Relaxed surfaces of Zn2TeSb2Sn (P3m1)

Miller indices refer to the conventional cell with roughly a = 4.4 Å, c = 10.8 Å. A slab's termination, or an adsorbate's site, needn't be the most stable one. Unless it was free, the lattice is the bulk crystal's, which may come from another functional.

A (0001) slab (2 Sb, 1 Sn, 1 Te and 2 Zn atoms), relaxed in r2SCAN+rVV10 with the first 2 atoms held:
6
Lattice="4.4051 0 0 -2.2026 3.8149 0 0 0 22.2717" pbc="T T F"
Sb 0 2.543 10.6
Sn 2.203 1.272 11.879
Te 0 0 7.203
Zn 0 2.543 7.802
Sb 2.203 1.272 14.713
Zn 0 0 14.755

A (10-11) slab (16 Sb, 8 Sn, 8 Te and 16 Zn atoms), relaxed in r2SCAN+rVV10 with the first 20 atoms held:
48
Lattice="8.8102 0 0 2.2026 11.4089 0 0 0 28.3446" pbc="T T F"
Te 2.203 1.271 11.658
Te 6.608 1.271 11.658
Sn 4.405 6.163 12.045
Sn 8.81 6.163 12.045
Sb 4.405 8.765 12.968
Sb 8.81 8.765 12.968
Zn 4.405 1.583 13.118
Zn 8.81 1.583 13.118
Sb 4.405 4.107 14.014
Sb 8.81 4.107 14.014
Zn 2.203 8.803 14.331
Zn 6.608 8.803 14.331
Te 2.203 11.405 15.254
Te 6.608 11.405 15.254
Sn 2.203 4.887 15.64
Sn 6.608 4.887 15.64
Sb 2.203 7.489 16.563
Sb 6.608 7.489 16.563
Zn 2.203 0.307 16.714
Zn 6.608 0.307 16.714
Sn 1.568 7.19 8.042
Sn 7.252 7.178 8.036
Te 4.408 2.864 8.083
Te 8.805 2.856 8.067
Zn 4.495 0.408 8.363
Zn 8.705 0.4 8.372
Sb 6.601 9.581 9.441
Sb 2.188 9.576 9.469
Zn 2.195 2.997 9.63
Zn 6.613 3.013 9.633
Sb 2.19 5.541 10.363
Sb 6.621 5.54 10.375
Zn 4.405 10.102 10.751
Zn 8.786 10.156 10.76
Sb 6.61 2.81 17.494
Sb 2.203 2.913 17.766
Zn 8.799 7.332 17.985
Zn 4.415 7.523 18.034
Te 8.804 10 18.688
Te 4.399 10.243 18.908
Sn 4.587 3.588 19.297
Sn 8.628 3.551 19.316
Zn 6.737 11.225 19.785
Zn 10.869 11.214 19.793
Sb 5.165 6.197 20.203
Sb 8.076 6.159 20.225
Sb 5.141 1.745 21.394
Sb 8.057 1.719 21.413

A (01-12) slab (10 Sb, 5 Sn, 5 Te and 10 Zn atoms), relaxed in r2SCAN+rVV10 with the first 14 atoms held:
30
Lattice="4.4051 0 0 0 13.1842 0 0 0 29.5755" pbc="T T F"
Sb 0 7.97 11.552
Sn 2.203 9.748 11.849
Te 2.203 4.412 12.517
Zn 0 5.785 13.102
Sb 0 1.024 13.362
Zn 2.203 2.161 14.115
Sb 2.203 10.178 14.663
Sn 0 11.956 14.96
Te 0 6.62 15.628
Zn 2.203 7.993 16.213
Sb 2.203 3.231 16.474
Zn 0 4.368 17.226
Sb 0 12.385 17.774
Sn 2.203 0.98 18.071
Sb 0 9.621 7.194
Sb 2.203 5.668 8.088
Zn 2.203 10.461 8.243
Sn 0 7.298 8.762
Te 0 2.363 9.324
Zn 2.203 3.724 9.919
Sb 2.203 12.078 10.287
Zn 0 0.258 10.838
Te 2.203 8.826 18.71
Zn 0 10.184 19.347
Sb 0 5.099 19.746
Zn 2.203 6.405 19.737
Sb 2.203 1.485 20.843
Zn 2.203 12.181 21.584
Sn 0 3.094 21.808
Te 0 10.79 21.878

A (01-13) slab (10 Sb, 5 Sn, 5 Te and 10 Zn atoms), relaxed in r2SCAN+rVV10 with the first 11 atoms held:
30
Lattice="4.4051 0 0 -2.2026 15.7032 0 0 0 26.8017" pbc="T T F"
Zn 2.203 3.313 11.165
Sb 0 7.927 11.825
Sn 2.203 9.729 11.764
Sb 0 14.4 12.364
Zn 2.203 15.664 12.876
Te 2.203 4.631 13.477
Zn 0 6.093 13.778
Sb 2.203 10.708 14.437
Sn 0 12.51 14.377
Sb 0 1.477 14.976
Zn 2.203 2.741 15.489
Sb 0 8.512 7.228
Zn 2.203 9.575 8.092
Te 0 14.863 8.134
Zn 0 0.182 9.037
Sb 2.203 4.84 8.986
Sn 0 6.591 9.262
Sb 2.203 11.627 9.724
Zn 0 13.033 10.087
Te 0 1.865 11.004
Te 0 7.379 16.115
Zn 2.203 8.848 16.41
Sb 0 13.611 16.997
Sn 2.203 15.433 17.146
Zn 0 5.198 17.577
Sb 2.203 3.934 17.831
Zn 0 11.331 18.266
Te 2.203 10.039 18.758
Sb 0 0.312 19.897
Sn 2.203 2.161 20.026
